Relaxed surfaces of Ba2NbTlO6 (R-3)

Miller indices refer to the conventional cell with roughly a = 5.9 Å, c = 14.5 Å. A slab's termination, or an adsorbate's site, needn't be the most stable one. Unless it was free, the lattice is the bulk crystal's, which may come from another functional.

A (10-11) slab (12 Ba, 6 Nb, 36 O and 6 Tl atoms), relaxed in r2SCAN with the first 28 atoms held:
60
Lattice="5.9702 0 0 0 10.2891 0 0 0 30.4147" pbc="T T F"
O 1.689 0.933 12.772
O 4.674 6.077 12.772
O 3.188 3.298 12.943
Ba 0 3.401 12.863
O 0.203 8.443 12.943
Ba 2.985 8.546 12.863
O 4.484 0.815 13.103
O 1.499 5.959 13.103
Nb 2.985 1.68 14.081
Nb 0 6.825 14.081
O 1.486 2.546 15.058
O 4.471 7.691 15.058
O 2.782 0.063 15.218
O 5.767 5.207 15.218
Ba 2.985 5.104 15.298
Ba 0 10.249 15.298
O 4.281 2.428 15.39
O 1.296 7.573 15.39
Tl 0 3.387 16.516
Tl 2.985 8.531 16.516
O 1.689 4.345 17.643
O 4.674 9.49 17.643
Ba 2.985 1.669 17.735
Ba 0 6.813 17.735
O 0.203 1.566 17.814
O 3.188 6.711 17.814
O 4.484 4.227 17.975
O 1.499 9.372 17.975
Ba 5.9 0.475 7.915
O 3.564 7.553 7.89
O 4.647 2.817 8.045
Ba 3.047 5.04 7.996
O 1.462 2.659 8.212
O 0.313 5.256 8.276
O 3.287 10.278 8.298
Nb 0.083 3.597 9.07
Nb 2.993 8.687 9.221
O 1.163 9.135 9.703
O 4.429 4.293 10.244
O 5.791 1.663 10.289
Ba 3.028 1.873 10.288
Ba 5.931 6.806 10.436
O 2.664 6.908 10.369
O 1.28 4.077 10.645
O 4.254 9.126 10.601
Tl 2.962 5.137 11.645
Tl 0.008 10.264 11.599
Nb 2.949 5.073 18.99
Nb 5.932 10.194 19.027
O 1.485 5.959 19.846
O 4.526 0.93 19.927
Ba 5.968 3.293 19.967
O 2.76 3.437 20.013
O 5.647 8.568 19.984
O 1.389 0.658 20.163
Ba 2.811 8.452 20.215
O 4.404 5.81 20.318
Tl 5.892 6.755 21.384
Tl 2.962 1.644 21.504
O 1.393 7.613 22.359

A (01-12) slab (6 Ba, 3 Nb, 18 O and 3 Tl atoms), relaxed in r2SCAN with the first 10 atoms held:
30
Lattice="5.9479 0 0 0 5.9702 0 0 0 26.6114" pbc="T T F"
O 0.004 5.767 12.114
Ba 2.986 0 12.242
Ba 0.01 2.985 12.244
O 2.993 3.188 12.372
O 4.293 1.486 14.201
O 1.495 1.689 14.211
Tl 0.022 0 14.35
Nb 2.996 2.985 14.35
O 4.497 4.281 14.488
O 1.699 4.484 14.498
O 3.088 2.749 7.927
Ba 2.899 0.091 8.19
O 0.017 0.198 8.153
Ba 5.81 2.922 8.189
O 1.169 4.37 9.979
O 4.34 4.786 10.004
Tl 2.944 2.994 10.096
Nb 5.927 5.964 10.105
O 1.578 1.188 10.249
O 4.744 1.579 10.267
O 2.992 2.799 16.338
Ba 0.044 3.013 16.544
Ba 3.013 5.969 16.549
O 0.029 0.161 16.573
Nb 0.035 0.042 18.429
O 1.41 4.571 18.452
O 4.597 4.582 18.453
O 1.432 1.37 18.63
O 4.6 1.385 18.633
Tl 3.01 2.989 18.613
